Relaxed structures from a DFT study of these cases:
- MoCl5 adsorbed on a full inhibitor layer of bis(dimethylamino)dimethylsilane (bound by SiMe2(NMe2)2 + H* → SiC4H12N* + C2H7N; 1.7 per nm²) on amorphous HfO2 with 6.7 OH per nm²
- the reaction O-H* + MoCl5 → O-MoCl4* + HCl at a full inhibitor layer of bis(dimethylamino)dimethylsilane (bound by SiMe2(NMe2)2 + H* → SiC4H12N* + C2H7N; 1.7 per nm²) on amorphous HfO2 with 6.7 OH per nm²
- the reaction MoCl5 → MoCl4* + Cl* at a full inhibitor layer of bis(dimethylamino)dimethylsilane (bound by SiMe2(NMe2)2 + H* → SiC4H12N* + C2H7N; 1.7 per nm²) on amorphous HfO2 with 6.7 OH per nm²
- the reaction O-[C4H12NSi]* + MoCl5 → O-MoCl4* + [C4H12NSi]Cl at a full inhibitor layer of bis(dimethylamino)dimethylsilane (bound by SiMe2(NMe2)2 + H* → SiC4H12N* + C2H7N; 1.7 per nm²) on amorphous HfO2 with 6.7 OH per nm²
- MoCl5 adsorbed on a full inhibitor layer of bis(dimethylamino)dimethylsilane (bound by SiMe2(NMe2)2 + H* → SiC4H12N* + C2H7N; 1.7 per nm²), less one molecule per cell, on amorphous HfO2 with 6.7 OH per nm²
- the reaction MoCl5 → MoCl4* + Cl* at a full inhibitor layer of bis(dimethylamino)dimethylsilane (bound by SiMe2(NMe2)2 + H* → SiC4H12N* + C2H7N; 1.7 per nm²), less one molecule per cell, on amorphous HfO2 with 6.7 OH per nm²
- the reaction O-H* + MoCl5 → O-MoCl4* + HCl at a full inhibitor layer of bis(dimethylamino)dimethylsilane (bound by SiMe2(NMe2)2 + H* → SiC4H12N* + C2H7N; 1.7 per nm²), less one molecule per cell, on amorphous HfO2 with 6.7 OH per nm²
- the reaction O-[C4H12NSi]* + MoCl5 → O-MoCl4* + [C4H12NSi]Cl at a full inhibitor layer of bis(dimethylamino)dimethylsilane (bound by SiMe2(NMe2)2 + H* → SiC4H12N* + C2H7N; 1.7 per nm²), less one molecule per cell, on amorphous HfO2 with 6.7 OH per nm²

They can include metastable forms and reference structures, such as a clean host or a free molecule. Learned potentials proposed many of the starting structures, and made any amorphous part.

A slab (C8Cl5H36Hf28MoN2O63Si2, net moment 1 μB), relaxed in r2SCAN+rVV10 with the first 49 atoms held:
145
Lattice="11.0452 0 0 -0.3012 10.8186 0 0 0 30" pbc="T T F"
H 3.936 6.808 6
O 4.147 7.473 6.655
H 0.503 1.544 7.021
H 2.618 3.776 7.005
O 1.034 0.885 7.479
O 1.971 3.436 7.627
H 6.892 8.544 7.691
O 1.544 9.102 7.87
O 9.528 8.735 8.066
Hf 3.057 7.979 8.209
H 4.377 10.627 8.22
O 2.018 6.307 8.3
O 4.565 9.685 8.312
O 6.901 8.257 8.61
Hf -0.088 9.996 8.559
O 10.165 4.413 8.75
Hf 2.333 1.742 8.914
O 4.261 1.958 8.916
Hf 1.026 4.792 8.981
H 6.879 6.044 8.958
O 9.872 0.572 9.287
O 6.962 5.309 9.578
O 7.571 2.533 9.751
Hf 8.725 8.243 9.782
O 1.72 0.124 9.932
Hf 5.617 9.168 10.042
O 1.548 3.061 10.13
Hf 8.717 4.309 10.109
O 3.958 7.954 10.117
Hf 5.618 2.347 10.356
O 9.403 6.454 10.389
O 10.53 9.066 10.431
O 5.564 0.263 10.567
Hf 8.797 1.012 10.78
O 7.66 9.826 10.836
O 0.983 5.385 10.872
O 5.046 4.194 10.951
O 6.887 7.56 10.973
O 9.74 2.813 11.216
Hf 6.206 5.764 11.69
O 1.466 8.172 11.661
Hf 0.733 10.249 11.7
Hf -0.152 6.857 11.828
Hf 0.517 3.438 11.92
O 7.726 4.499 11.956
O 4.279 2.079 12.061
O 6.846 1.814 12.203
Hf 3.387 7.977 12.179
O 5.192 9.052 12.168
O 9.967 0.176 12.264
O 4.181 6.122 12.348
O 0.998 1.492 12.354
Hf 5.149 0.296 12.629
O 10.292 5.041 12.6
O 2.787 10.186 12.551
Hf 7.384 8.707 12.737
Hf 4.04 3.957 12.822
O 9.409 8.103 12.788
O 2.073 3.999 13.155
O 6.747 6.9 13.464
O 6.696 10.471 13.478
Hf 7.484 3.153 13.588
O 5.804 4.308 13.619
O 0.453 9.911 13.732
O 0.383 6.882 13.921
Hf 10.793 1.071 13.999
O -0.053 3.16 14.224
O 3.009 8.112 14.241
O 8.864 1.753 14.274
O 4.459 0.062 14.533
Hf 10.243 5.163 14.585
Hf 10.153 8.607 14.742
O 8.29 4.722 14.805
O 7.946 8.776 14.828
Hf 2.248 10.079 14.768
O 3.862 2.77 14.876
H 5.755 4.929 14.962
Hf 7.905 0.158 15.13
O 1.561 1.222 15.095
O 6.547 1.898 15.056
Hf 1.883 3.334 15.121
O 3.244 5.229 15.121
Hf 7.436 6.719 15.36
Hf 1.931 6.806 15.381
O 9.621 10.531 15.389
O 9.472 6.852 15.629
O 0.774 5.049 15.814
O 5.852 5.393 15.873
O 1.003 8.628 15.86
Hf 4.855 1.416 15.966
O 6.231 10.799 16.696
O 3.102 10.749 16.771
H 7.707 3.597 16.941
Hf 4.172 4.909 16.934
O 6.719 7.702 16.965
H 6.139 9.867 16.965
O 2.531 3.533 17.165
O 2.982 6.663 17.217
O 5.066 2.975 17.391
H 0.569 0.506 17.639
H 8.027 5.2 17.633
H 6.139 7.237 17.578
H 1.797 3.708 17.775
C 8.071 4.128 17.831
H 2.991 7.461 17.823
H 5.835 3.104 17.965
H 9.124 3.845 17.976
H 0.197 9.599 17.961
C 0.623 10.539 18.31
Si 2.476 10.501 18.277
H 5.046 9.318 18.449
O 5.13 5.48 18.643
H 7.343 1.725 18.727
Cl 10.596 6.189 18.852
N 3.019 8.915 18.866
N 7.297 3.814 19.007
H 3.114 1.967 19.171
Cl 0.089 3.034 19.24
C 4.438 8.843 19.217
H 7.739 7.032 19.295
H 4.745 7.796 19.295
H 0.252 10.756 19.314
C 3.476 0.972 19.437
H 4.57 1.001 19.429
C 7.528 2.477 19.509
Si 6.254 5.075 19.743
H 1.165 8.344 19.698
H 8.579 2.362 19.81
C 2.22 8.36 19.96
C 7.282 6.562 20.168
H 2.539 7.333 20.162
H 4.651 9.334 20.177
H 6.888 2.265 20.362
H 3.155 0.757 20.461
Mo 0.11 4.959 20.641
H 6.629 7.306 20.633
H 8.066 6.324 20.889
H 2.335 8.926 20.896
H 4.934 3.434 21.08
Cl 2.276 4.587 21.057
C 5.566 4.301 21.282
H 4.964 5.036 21.821
Cl 9.567 3.96 21.898
H 6.375 3.994 21.95
Cl 0.037 6.808 22.034

A slab (C8Cl5H36Hf28MoN2O63Si2, net moment 1 μB), relaxed in r2SCAN+rVV10 with the first 49 atoms held:
145
Lattice="11.0452 0 0 -0.3012 10.8186 0 0 0 30" pbc="T T F"
H 3.936 6.808 6
O 4.147 7.473 6.655
H 0.503 1.544 7.021
H 2.618 3.776 7.005
O 1.034 0.885 7.479
O 1.971 3.436 7.627
H 6.892 8.544 7.691
O 1.544 9.102 7.87
O 9.528 8.735 8.066
Hf 3.057 7.979 8.209
H 4.377 10.627 8.22
O 2.018 6.307 8.3
O 4.565 9.685 8.312
O 6.901 8.257 8.61
Hf -0.088 9.996 8.559
O 10.165 4.413 8.75
Hf 2.333 1.742 8.914
O 4.261 1.958 8.916
Hf 1.026 4.792 8.981
H 6.879 6.044 8.958
O 9.872 0.572 9.287
O 6.962 5.309 9.578
O 7.571 2.533 9.751
Hf 8.725 8.243 9.782
O 1.72 0.124 9.932
Hf 5.617 9.168 10.042
O 1.548 3.061 10.13
Hf 8.717 4.309 10.109
O 3.958 7.954 10.117
Hf 5.618 2.347 10.356
O 9.403 6.454 10.389
O 10.53 9.066 10.431
O 5.564 0.263 10.567
Hf 8.797 1.012 10.78
O 7.66 9.826 10.836
O 0.983 5.385 10.872
O 5.046 4.194 10.951
O 6.887 7.56 10.973
O 9.74 2.813 11.216
Hf 6.206 5.764 11.69
O 1.466 8.172 11.661
Hf 0.733 10.249 11.7
Hf -0.152 6.857 11.828
Hf 0.517 3.438 11.92
O 7.726 4.499 11.956
O 4.279 2.079 12.061
O 6.846 1.814 12.203
Hf 3.387 7.977 12.179
O 5.192 9.052 12.168
O 9.957 0.171 12.269
O 4.183 6.119 12.346
O 0.988 1.486 12.352
O 2.788 10.182 12.546
Hf 5.148 0.298 12.63
O 10.294 5.039 12.602
Hf 7.39 8.717 12.729
Hf 4.042 3.967 12.82
O 9.41 8.103 12.78
O 2.078 3.968 13.154
O 6.756 6.899 13.459
O 6.69 10.471 13.48
Hf 7.492 3.143 13.596
O 5.808 4.295 13.615
O 0.453 9.909 13.733
O 0.372 6.886 13.922
Hf 10.79 1.066 14.002
O -0.06 3.157 14.227
O 3.011 8.116 14.236
O 8.863 1.739 14.277
O 4.443 0.089 14.529
Hf 10.23 5.162 14.587
Hf 10.153 8.601 14.738
O 8.288 4.705 14.818
O 7.957 8.786 14.811
Hf 2.25 10.077 14.765
H 5.807 4.883 14.947
O 3.875 2.792 14.967
Hf 7.903 0.146 15.135
O 1.565 1.22 15.091
O 6.553 1.889 15.064
Hf 1.881 3.324 15.127
O 3.256 5.231 15.078
Hf 7.403 6.736 15.35
Hf 1.938 6.8 15.369
O 9.626 10.526 15.401
O 9.444 6.855 15.631
O 0.775 5.054 15.798
O 5.894 5.341 15.864
O 1.003 8.62 15.863
Hf 4.882 1.392 15.999
O 6.214 10.752 16.69
O 6.471 7.83 16.775
O 3.101 10.715 16.769
Hf 4.19 4.852 16.883
H 6.096 9.798 16.889
O 2.459 3.575 17.183
O 2.991 6.611 17.187
H 7.859 3.901 17.287
O 5.019 2.93 17.441
H 5.91 7.342 17.39
H 0.084 10.055 17.637
H 1.737 4.027 17.65
H 2.989 7.411 17.785
H 8.006 2.239 17.888
H 0.718 0.939 17.951
H 5.692 3.043 18.149
C 8.044 3.295 18.178
H 8.423 6.2 18.156
Si 2.454 10.472 18.263
C 0.619 10.738 18.295
H 9.07 3.506 18.535
O 5.215 5.524 18.521
N 2.838 8.831 18.834
H 4.918 9.181 18.781
Cl 0.064 4.863 19.02
C 7.932 6.366 19.118
H 7.615 7.412 19.139
H 3.281 1.878 19.169
N 7.058 3.561 19.206
H 0.865 8.181 19.188
H 0.225 10.641 19.309
C 3.548 0.857 19.45
C 4.177 8.689 19.415
H 4.638 0.792 19.468
Si 6.492 5.247 19.478
H 4.441 7.629 19.482
C 1.833 8.194 19.688
H 7.036 1.569 19.854
H 8.696 6.223 19.886
H 2.126 7.157 19.88
C 7.069 2.58 20.275
Cl 2.892 4.449 20.398
H 4.241 9.126 20.423
H 3.19 0.678 20.469
H 1.725 8.695 20.662
Cl 10.74 2.236 20.933
H 6.212 2.713 20.932
H 7.985 2.651 20.878
Mo 0.795 4.166 21.147
C 6.084 5.407 21.285
H 5.74 6.427 21.478
H 5.306 4.734 21.642
H 6.98 5.246 21.891
Cl 10.769 5.936 22.027
Cl 1.611 3.594 23.232

A slab (C8Cl5H36Hf28MoN2O63Si2, net moment 1 μB), relaxed in r2SCAN+rVV10 with the first 49 atoms held:
145
Lattice="11.0452 0 0 -0.3012 10.8186 0 0 0 30" pbc="T T F"
H 3.936 6.808 6
O 4.147 7.473 6.655
H 0.503 1.544 7.021
H 2.618 3.776 7.005
O 1.034 0.885 7.479
O 1.971 3.436 7.627
H 6.892 8.544 7.691
O 1.544 9.102 7.87
O 9.528 8.735 8.066
Hf 3.057 7.979 8.209
H 4.377 10.627 8.22
O 2.018 6.307 8.3
O 4.565 9.685 8.312
O 6.901 8.257 8.61
Hf -0.088 9.996 8.559
O 10.165 4.413 8.75
Hf 2.333 1.742 8.914
O 4.261 1.958 8.916
Hf 1.026 4.792 8.981
H 6.879 6.044 8.958
O 9.872 0.572 9.287
O 6.962 5.309 9.578
O 7.571 2.533 9.751
Hf 8.725 8.243 9.782
O 1.72 0.124 9.932
Hf 5.617 9.168 10.042
O 1.548 3.061 10.13
Hf 8.717 4.309 10.109
O 3.958 7.954 10.117
Hf 5.618 2.347 10.356
O 9.403 6.454 10.389
O 10.53 9.066 10.431
O 5.564 0.263 10.567
Hf 8.797 1.012 10.78
O 7.66 9.826 10.836
O 0.983 5.385 10.872
O 5.046 4.194 10.951
O 6.887 7.56 10.973
O 9.74 2.813 11.216
Hf 6.206 5.764 11.69
O 1.466 8.172 11.661
Hf 0.733 10.249 11.7
Hf -0.152 6.857 11.828
Hf 0.517 3.438 11.92
O 7.726 4.499 11.956
O 4.279 2.079 12.061
O 6.846 1.814 12.203
Hf 3.387 7.977 12.179
O 5.192 9.052 12.168
O 9.968 0.176 12.264
O 4.18 6.121 12.346
O 0.998 1.492 12.354
Hf 5.149 0.296 12.629
O 10.292 5.041 12.6
O 2.787 10.186 12.551
Hf 7.384 8.707 12.737
Hf 4.04 3.957 12.822
O 9.409 8.103 12.789
O 2.073 4 13.155
O 6.748 6.9 13.464
O 6.696 10.471 13.478
Hf 7.484 3.153 13.588
O 5.804 4.309 13.618
O 0.454 9.911 13.732
O 0.383 6.882 13.921
Hf 10.793 1.071 13.999
O -0.053 3.16 14.224
O 3.009 8.112 14.241
O 8.864 1.753 14.274
O 4.459 0.062 14.534
Hf 10.243 5.163 14.585
Hf 10.153 8.607 14.742
O 8.29 4.722 14.804
O 7.946 8.777 14.827
Hf 2.249 10.079 14.768
O 3.863 2.771 14.877
H 5.757 4.928 14.962
Hf 7.905 0.158 15.13
O 1.561 1.222 15.096
O 6.547 1.898 15.055
Hf 1.883 3.334 15.122
O 3.244 5.229 15.121
Hf 7.436 6.72 15.36
Hf 1.931 6.806 15.38
O 9.621 10.531 15.389
O 9.472 6.852 15.63
O 0.774 5.049 15.814
O 5.853 5.392 15.872
O 1.003 8.628 15.86
Hf 4.855 1.417 15.967
O 6.231 10.798 16.695
O 3.103 10.75 16.772
H 7.719 3.586 16.944
Hf 4.174 4.907 16.933
O 6.716 7.705 16.962
H 6.139 9.865 16.963
O 2.531 3.532 17.165
O 2.98 6.661 17.217
O 5.068 2.975 17.39
H 0.567 0.51 17.64
H 8.032 5.191 17.632
H 6.137 7.239 17.576
H 1.799 3.709 17.776
C 8.075 4.12 17.835
H 2.99 7.456 17.824
H 5.838 3.108 17.963
H 9.128 3.839 17.99
H 0.197 9.602 17.958
C 0.622 10.542 18.31
Si 2.474 10.504 18.278
H 5.042 9.319 18.451
O 5.129 5.484 18.641
H 7.342 1.721 18.736
Cl 10.605 6.184 18.844
N 3.016 8.919 18.87
N 7.293 3.811 19.007
H 3.112 1.97 19.173
Cl 0.098 3.035 19.25
C 4.434 8.844 19.219
H 7.748 7.028 19.282
H 4.74 7.797 19.297
H 0.25 10.757 19.314
C 3.475 0.975 19.438
H 4.568 1.004 19.43
C 7.522 2.476 19.516
Si 6.255 5.078 19.739
H 1.16 8.347 19.697
H 8.57 2.363 19.825
C 2.215 8.364 19.961
C 7.288 6.564 20.156
H 2.534 7.337 20.164
H 4.65 9.335 20.18
H 6.876 2.267 20.365
H 3.153 0.76 20.462
Mo 0.11 4.965 20.642
H 6.637 7.314 20.616
H 8.069 6.328 20.88
H 2.328 8.93 20.899
H 4.929 3.45 21.084
Cl 2.271 4.597 21.077
C 5.566 4.315 21.282
H 4.968 5.055 21.818
Cl 9.563 3.971 21.897
H 6.373 4.006 21.952
Cl 0.025 6.822 22.023

A slab (C8H36Hf28N2O63Si2), relaxed in r2SCAN+rVV10 with the first 49 atoms held:
139
Lattice="11.0452 0 0 -0.3012 10.8186 0 0 0 30" pbc="T T F"
H 3.936 6.808 6
O 4.147 7.473 6.655
H 0.503 1.544 7.021
H 2.618 3.776 7.005
O 1.034 0.885 7.479
O 1.971 3.436 7.627
H 6.892 8.544 7.691
O 1.544 9.102 7.87
O 9.528 8.735 8.066
Hf 3.057 7.979 8.209
H 4.377 10.627 8.22
O 2.018 6.307 8.3
O 4.565 9.685 8.312
O 6.901 8.257 8.61
Hf -0.088 9.996 8.559
O 10.165 4.413 8.75
Hf 2.333 1.742 8.914
O 4.261 1.958 8.916
Hf 1.026 4.792 8.981
H 6.879 6.044 8.958
O 9.872 0.572 9.287
O 6.962 5.309 9.578
O 7.571 2.533 9.751
Hf 8.725 8.243 9.782
O 1.72 0.124 9.932
Hf 5.617 9.168 10.042
O 1.548 3.061 10.13
Hf 8.717 4.309 10.109
O 3.958 7.954 10.117
Hf 5.618 2.347 10.356
O 9.403 6.454 10.389
O 10.53 9.066 10.431
O 5.564 0.263 10.567
Hf 8.797 1.012 10.78
O 7.66 9.826 10.836
O 0.983 5.385 10.872
O 5.046 4.194 10.951
O 6.887 7.56 10.973
O 9.74 2.813 11.216
Hf 6.206 5.764 11.69
O 1.466 8.172 11.661
Hf 0.733 10.249 11.7
Hf -0.152 6.857 11.828
Hf 0.517 3.438 11.92
O 7.726 4.499 11.956
O 4.279 2.079 12.061
O 6.846 1.814 12.203
Hf 3.387 7.977 12.179
O 5.192 9.052 12.168
O 9.966 0.173 12.264
O 4.179 6.119 12.343
O 0.994 1.488 12.351
O 2.789 10.185 12.548
Hf 5.152 0.298 12.633
O 10.292 5.038 12.599
Hf 7.384 8.703 12.739
Hf 4.039 3.969 12.813
O 9.409 8.102 12.79
O 2.075 3.962 13.15
O 6.749 6.896 13.465
O 6.695 10.465 13.484
Hf 7.49 3.144 13.595
O 5.804 4.29 13.61
O 0.456 9.911 13.731
O 0.383 6.877 13.915
Hf 10.794 1.067 13.996
O -0.057 3.157 14.225
O 3.019 8.121 14.238
O 8.867 1.742 14.272
O 4.447 0.094 14.531
Hf 10.237 5.158 14.585
Hf 10.159 8.603 14.743
O 8.292 4.713 14.817
O 7.945 8.773 14.835
Hf 2.255 10.086 14.764
H 5.788 4.919 14.917
O 3.872 2.799 14.978
Hf 7.908 0.148 15.136
O 1.567 1.221 15.093
O 6.558 1.885 15.06
Hf 1.883 3.326 15.122
O 3.23 5.223 15.057
Hf 7.442 6.72 15.37
Hf 1.94 6.805 15.361
O 9.626 10.525 15.394
O 9.478 6.85 15.627
O 0.763 5.048 15.825
O 5.871 5.378 15.835
O 1.003 8.627 15.857
Hf 4.89 1.403 16.008
O 6.238 10.775 16.71
O 3.114 10.729 16.774
Hf 4.198 4.832 16.859
O 6.717 7.664 16.99
H 6.138 9.846 16.987
O 2.43 3.608 17.208
O 2.97 6.604 17.173
O 5.027 2.936 17.423
H 1.708 4.167 17.527
H 8.133 2.914 17.637
H 7.65 4.599 17.553
H 6.14 7.166 17.585
H 0.109 9.967 17.739
H 3.009 7.399 17.77
H 0.723 0.875 17.869
H 5.719 3.054 18.158
C 7.952 3.81 18.243
Si 2.483 10.481 18.274
C 0.644 10.72 18.316
O 5.092 5.511 18.545
H 8.894 4.1 18.728
H 4.973 9.228 18.709
N 2.9 8.848 18.834
H 3.246 1.902 19.191
N 6.884 3.558 19.211
H 0.948 8.209 19.294
H 0.267 10.724 19.342
C 3.567 0.89 19.449
H 4.659 0.872 19.428
H 7.766 6.699 19.425
H 4.544 7.679 19.433
C 4.259 8.733 19.371
H 7.445 1.563 19.541
C 1.942 8.212 19.74
Si 6.007 4.988 19.78
H 2.239 7.172 19.914
C 7.237 2.472 20.118
C 7.208 6.32 20.285
H 4.353 9.181 20.371
H 3.253 0.681 20.477
H 8.133 2.7 20.713
H 6.683 7.17 20.73
H 1.889 8.709 20.721
H 6.414 2.26 20.799
H 4.31 3.597 20.922
H 7.924 5.952 21.024
C 4.932 4.452 21.202
H 4.262 5.272 21.471
H 5.501 4.184 22.094

A slab (C8Cl5H36Hf28MoN2O63Si2, net moment 1 μB), relaxed in r2SCAN+rVV10 with the first 49 atoms held:
145
Lattice="11.0452 0 0 -0.3012 10.8186 0 0 0 30" pbc="T T F"
H 3.936 6.808 6
O 4.147 7.473 6.655
H 0.503 1.544 7.021
H 2.618 3.776 7.005
O 1.034 0.885 7.479
O 1.971 3.436 7.627
H 6.892 8.544 7.691
O 1.544 9.102 7.87
O 9.528 8.735 8.066
Hf 3.057 7.979 8.209
H 4.377 10.627 8.22
O 2.018 6.307 8.3
O 4.565 9.685 8.312
O 6.901 8.257 8.61
Hf -0.088 9.996 8.559
O 10.165 4.413 8.75
Hf 2.333 1.742 8.914
O 4.261 1.958 8.916
Hf 1.026 4.792 8.981
H 6.879 6.044 8.958
O 9.872 0.572 9.287
O 6.962 5.309 9.578
O 7.571 2.533 9.751
Hf 8.725 8.243 9.782
O 1.72 0.124 9.932
Hf 5.617 9.168 10.042
O 1.548 3.061 10.13
Hf 8.717 4.309 10.109
O 3.958 7.954 10.117
Hf 5.618 2.347 10.356
O 9.403 6.454 10.389
O 10.53 9.066 10.431
O 5.564 0.263 10.567
Hf 8.797 1.012 10.78
O 7.66 9.826 10.836
O 0.983 5.385 10.872
O 5.046 4.194 10.951
O 6.887 7.56 10.973
O 9.74 2.813 11.216
Hf 6.206 5.764 11.69
O 1.466 8.172 11.661
Hf 0.733 10.249 11.7
Hf -0.152 6.857 11.828
Hf 0.517 3.438 11.92
O 7.726 4.499 11.956
O 4.279 2.079 12.061
O 6.846 1.814 12.203
Hf 3.387 7.977 12.179
O 5.192 9.052 12.168
O 9.98 0.182 12.242
O 1.005 1.501 12.355
O 4.188 6.126 12.36
O 2.791 10.179 12.537
Hf 5.17 0.297 12.646
O 10.278 5.042 12.586
Hf 4.027 3.95 12.817
O 9.398 8.115 12.796
Hf 7.375 8.716 12.759
O 2.057 4.039 13.165
O 6.785 6.875 13.454
Hf 7.45 3.143 13.596
O 5.786 4.316 13.638
O 6.706 10.463 13.55
O 0.451 9.921 13.723
O 0.385 6.872 13.896
Hf 10.775 1.081 13.981
O -0.071 3.17 14.207
O 3.024 8.122 14.239
O 8.834 1.753 14.256
O 4.405 0.12 14.522
Hf 10.259 5.15 14.568
Hf 10.158 8.591 14.726
Hf 2.238 10.079 14.747
O 3.83 2.78 14.772
O 8.281 4.741 14.794
O 7.925 8.701 14.9
H 5.704 5.032 14.953
O 1.522 1.265 15.087
O 6.485 1.856 15.08
Hf 1.861 3.348 15.125
Hf 7.926 0.193 15.228
O 3.26 5.22 15.17
Hf 7.504 6.647 15.317
O 9.609 10.503 15.313
Hf 1.936 6.808 15.367
O 9.513 6.827 15.625
O 0.786 5.058 15.791
O 0.993 8.608 15.82
Hf 4.746 1.504 15.943
O 5.828 5.515 15.853
O 3.223 0.003 16.731
Cl 5.879 10.214 16.843
Hf 4.178 5.013 16.976
O 2.576 3.576 17.161
O 2.958 6.74 17.193
O 7.045 7.299 17.336
O 5.087 3.07 17.412
Cl 8.575 1.614 17.509
H -0.071 9.564 17.54
H 0.205 0.51 17.615
H 2.92 7.582 17.77
H 7.365 8.093 17.795
H 2.584 2.92 17.866
H 6.335 6.82 17.875
H 5.893 3.07 17.955
H 7.853 4.908 18.107
C 0.316 10.427 18.07
Si 2.153 10.478 18.155
O 5.255 5.817 18.522
N 2.668 8.897 18.776
O 8.337 9.623 18.797
H 0.76 8.016 19.029
H 4.669 9.548 18.954
H 8.933 3.972 19.134
C 8.174 4.757 19.14
H -0.033 10.385 19.102
H 3.846 1.509 19.168
C 2.896 1.012 19.376
H 2.093 1.759 19.397
H 8.656 5.685 19.494
H 4.361 7.906 19.515
C 3.955 8.916 19.478
Mo 8.464 0.251 19.625
C 1.674 8.187 19.597
Cl 6.32 1.001 19.884
H 2.082 7.212 19.883
N 7.044 4.344 19.966
Si 5.674 5.405 20.066
Cl 10.237 1.576 20.316
H 2.958 0.628 20.398
H 4.116 3.511 20.406
H 6.727 7.644 20.477
H 1.422 8.727 20.52
H 3.861 9.291 20.506
H 3.316 5.064 20.698
C 4.244 4.503 20.847
C 6.144 6.92 21.054
H 8.151 3.011 21.17
C 7.497 3.877 21.275
H 5.289 7.454 21.471
H 8.065 4.647 21.821
Cl 8.073 10.2 21.769
H 6.648 3.575 21.89
H 4.364 4.37 21.924
H 6.771 6.618 21.898

A slab (C8H36Hf28N2O63Si2), relaxed in r2SCAN+rVV10 with the first 49 atoms held:
139
Lattice="11.0452 0 0 -0.3012 10.8186 0 0 0 30" pbc="T T F"
H 3.936 6.808 6
O 4.147 7.473 6.655
H 0.503 1.544 7.021
H 2.618 3.776 7.005
O 1.034 0.885 7.479
O 1.971 3.436 7.627
H 6.892 8.544 7.691
O 1.544 9.102 7.87
O 9.528 8.735 8.066
Hf 3.057 7.979 8.209
H 4.377 10.627 8.22
O 2.018 6.307 8.3
O 4.565 9.685 8.312
O 6.901 8.257 8.61
Hf -0.088 9.996 8.559
O 10.165 4.413 8.75
Hf 2.333 1.742 8.914
O 4.261 1.958 8.916
Hf 1.026 4.792 8.981
H 6.879 6.044 8.958
O 9.872 0.572 9.287
O 6.962 5.309 9.578
O 7.571 2.533 9.751
Hf 8.725 8.243 9.782
O 1.72 0.124 9.932
Hf 5.617 9.168 10.042
O 1.548 3.061 10.13
Hf 8.717 4.309 10.109
O 3.958 7.954 10.117
Hf 5.618 2.347 10.356
O 9.403 6.454 10.389
O 10.53 9.066 10.431
O 5.564 0.263 10.567
Hf 8.797 1.012 10.78
O 7.66 9.826 10.836
O 0.983 5.385 10.872
O 5.046 4.194 10.951
O 6.887 7.56 10.973
O 9.74 2.813 11.216
Hf 6.206 5.764 11.69
O 1.466 8.172 11.661
Hf 0.733 10.249 11.7
Hf -0.152 6.857 11.828
Hf 0.517 3.438 11.92
O 7.726 4.499 11.956
O 4.279 2.079 12.061
O 6.846 1.814 12.203
Hf 3.387 7.977 12.179
O 5.192 9.052 12.168
O 9.974 0.177 12.262
O 1.004 1.494 12.36
O 4.182 6.124 12.352
Hf 5.149 0.297 12.632
O 10.29 5.041 12.6
O 2.787 10.191 12.555
Hf 7.38 8.704 12.739
Hf 4.041 3.95 12.827
O 9.405 8.108 12.786
O 2.07 4.003 13.149
O 6.75 6.898 13.469
O 6.697 10.47 13.479
Hf 7.495 3.156 13.586
O 5.811 4.306 13.614
O 0.457 9.916 13.734
O 0.376 6.895 13.914
Hf 10.797 1.073 14
O -0.053 3.162 14.225
O 3.01 8.117 14.236
O 8.869 1.746 14.268
O 4.463 0.049 14.543
Hf 10.24 5.167 14.584
Hf 10.15 8.606 14.736
O 3.865 2.756 14.837
O 8.292 4.718 14.823
O 7.943 8.777 14.832
Hf 2.251 10.084 14.766
O 6.561 1.904 15.05
H 5.775 4.909 14.952
Hf 7.908 0.154 15.13
O 1.562 1.228 15.112
Hf 1.88 3.344 15.117
O 3.231 5.206 15.117
Hf 7.439 6.715 15.37
Hf 1.932 6.811 15.371
O 9.624 10.529 15.393
O 9.475 6.856 15.628
O 0.78 5.065 15.795
O 5.863 5.371 15.867
O 1.008 8.635 15.863
Hf 4.879 1.436 15.952
O 6.231 10.803 16.698
O 3.103 10.792 16.8
Hf 4.178 4.906 16.914
O 6.726 7.671 16.99
H 6.12 9.875 16.973
O 2.473 3.58 17.183
O 3.011 6.689 17.165
O 4.982 2.946 17.423
H 8.144 2.954 17.536
H 7.682 4.645 17.523
H 6.165 7.183 17.606
H 2.734 2.811 17.7
H 0.659 0.798 17.848
H 3.03 7.494 17.76
H 0.128 9.878 17.788
H 5.725 3.062 18.107
C 7.982 3.828 18.178
Si 2.477 10.494 18.288
C 0.631 10.675 18.334
O 5.107 5.531 18.606
H 8.935 4.087 18.659
H 5 9.311 18.672
N 2.942 8.872 18.833
N 6.922 3.556 19.151
H 1.015 8.176 19.333
C 4.316 8.786 19.341
H 4.603 0.984 19.429
H 7.478 1.55 19.424
H 7.837 6.694 19.392
H 4.628 7.739 19.385
H 0.258 10.702 19.361
C 3.52 0.882 19.524
H 3.089 1.884 19.455
Si 6.08 4.98 19.784
C 2.018 8.21 19.759
H 2.349 7.18 19.925
C 7.283 2.445 20.025
C 7.31 6.295 20.263
H 4.417 9.223 20.345
H 3.308 0.524 20.538
H 8.188 2.652 20.613
H 6.469 2.22 20.713
H 1.971 8.708 20.74
H 6.81 7.135 20.753
H 4.435 3.57 20.988
H 8.055 5.902 20.961
C 5.067 4.424 21.244
H 4.407 5.24 21.55
H 5.677 4.15 22.108
